Relaxed surfaces of TiH (Fm-3m)

Miller indices refer to the conventional cell with roughly a = 4.2 Å. A slab's termination, or an adsorbate's site, needn't be the most stable one. Unless it was free, the lattice is the bulk crystal's, which may come from another functional.

A (100) slab (7 H and 7 Ti atoms), relaxed in r2SCAN:
14
Lattice="2.9514 0 0 0 2.9514 0 0 0 27.2217" pbc="T T F"
H 1.476 1.476 7.415
Ti 0 0 7.484
H 0 0 9.485
Ti 1.476 1.476 9.488
Ti 0 0 11.545
H 1.476 1.476 11.552
H 0 0 13.611
Ti 1.476 1.476 13.611
Ti 0 0 15.677
H 1.476 1.476 15.67
H 0 0 17.736
Ti 1.476 1.476 17.734
Ti 0 0 19.738
H 1.476 1.476 19.806

A (111) slab (6 H and 6 Ti atoms), relaxed in r2SCAN with the first 4 atoms held:
12
Lattice="2.9514 0 0 -1.4757 2.556 0 0 0 27.9539" pbc="T T F"
Ti 1.476 0.852 12.17
H 0 1.704 13.374
Ti 0 0 14.579
H 1.476 0.852 15.784
Ti 0 0 7.422
H 1.476 0.852 8.595
Ti 0 1.704 9.771
H 0 0 10.987
Ti 0 1.704 16.968
H 0 0 18.252
Ti 1.476 0.852 19.37
H 0 1.704 20.332

A (311) slab (24 H and 24 Ti atoms), relaxed in r2SCAN:
48
Lattice="2.9514 0 0 0 9.7886 0 0 0 29.8017" pbc="T T F"
Ti 0 9.709 7.674
H 0 6.256 8.145
H 1.476 1.287 8.164
Ti 1.476 7.454 8.622
Ti 0 2.515 8.77
H 1.476 3.87 9.239
H 0 8.766 9.337
Ti 0 5.261 9.789
Ti 1.476 0.381 10
H 1.476 6.588 10.436
H 0 1.762 10.602
Ti 0 7.971 11.124
Ti 1.476 3.109 11.153
H 0 4.444 11.734
H 1.476 9.326 11.818
Ti 1.476 5.771 12.326
Ti 0 0.905 12.451
H 0 7.112 12.979
H 1.476 2.241 13.06
Ti 0 3.567 13.636
Ti 1.476 8.46 13.632
H 1.476 4.897 14.237
H 0 0.005 14.304
Ti 0 6.214 14.832
Ti 1.476 1.35 14.97
H 1.476 7.558 15.497
H 0 2.667 15.565
Ti 1.476 3.997 16.166
Ti 0 8.892 16.169
H 0 5.323 16.742
H 1.476 0.451 16.823
Ti 1.476 6.659 17.35
Ti 0 1.793 17.476
H 0 8.026 17.984
H 1.476 3.12 18.068
Ti 0 4.455 18.649
Ti 1.476 9.382 18.678
H 1.476 5.802 19.199
H 0 0.976 19.366
Ti 0 7.183 19.802
Ti 1.476 2.303 20.013
H 1.476 8.587 20.465
H 0 3.694 20.562
Ti 1.476 5.049 21.032
Ti 0 0.11 21.179
H 0 6.277 21.638
H 1.476 1.308 21.656
Ti 1.476 7.644 22.128

A (110) slab (11 H and 11 Ti atoms), relaxed in r2SCAN:
22
Lattice="2.9514 0 0 0 4.1739 0 0 0 29.4569" pbc="T T F"
Ti 0 0 7.513
H 0 2.087 7.49
Ti 1.476 2.087 8.754
H 1.476 0 8.887
Ti 0 0 10.307
H 0 2.087 10.329
H 1.476 0 11.768
Ti 1.476 2.087 11.784
Ti 0 0 13.257
H 0 2.087 13.252
H 1.476 0 14.728
Ti 1.476 2.087 14.728
Ti 0 0 16.199
H 0 2.087 16.205
H 1.476 0 17.689
Ti 1.476 2.087 17.672
H 0 2.087 19.128
Ti 0 0 19.15
H 1.476 0 20.57
Ti 1.476 2.087 20.703
Ti 0 0 21.944
H 0 2.087 21.967
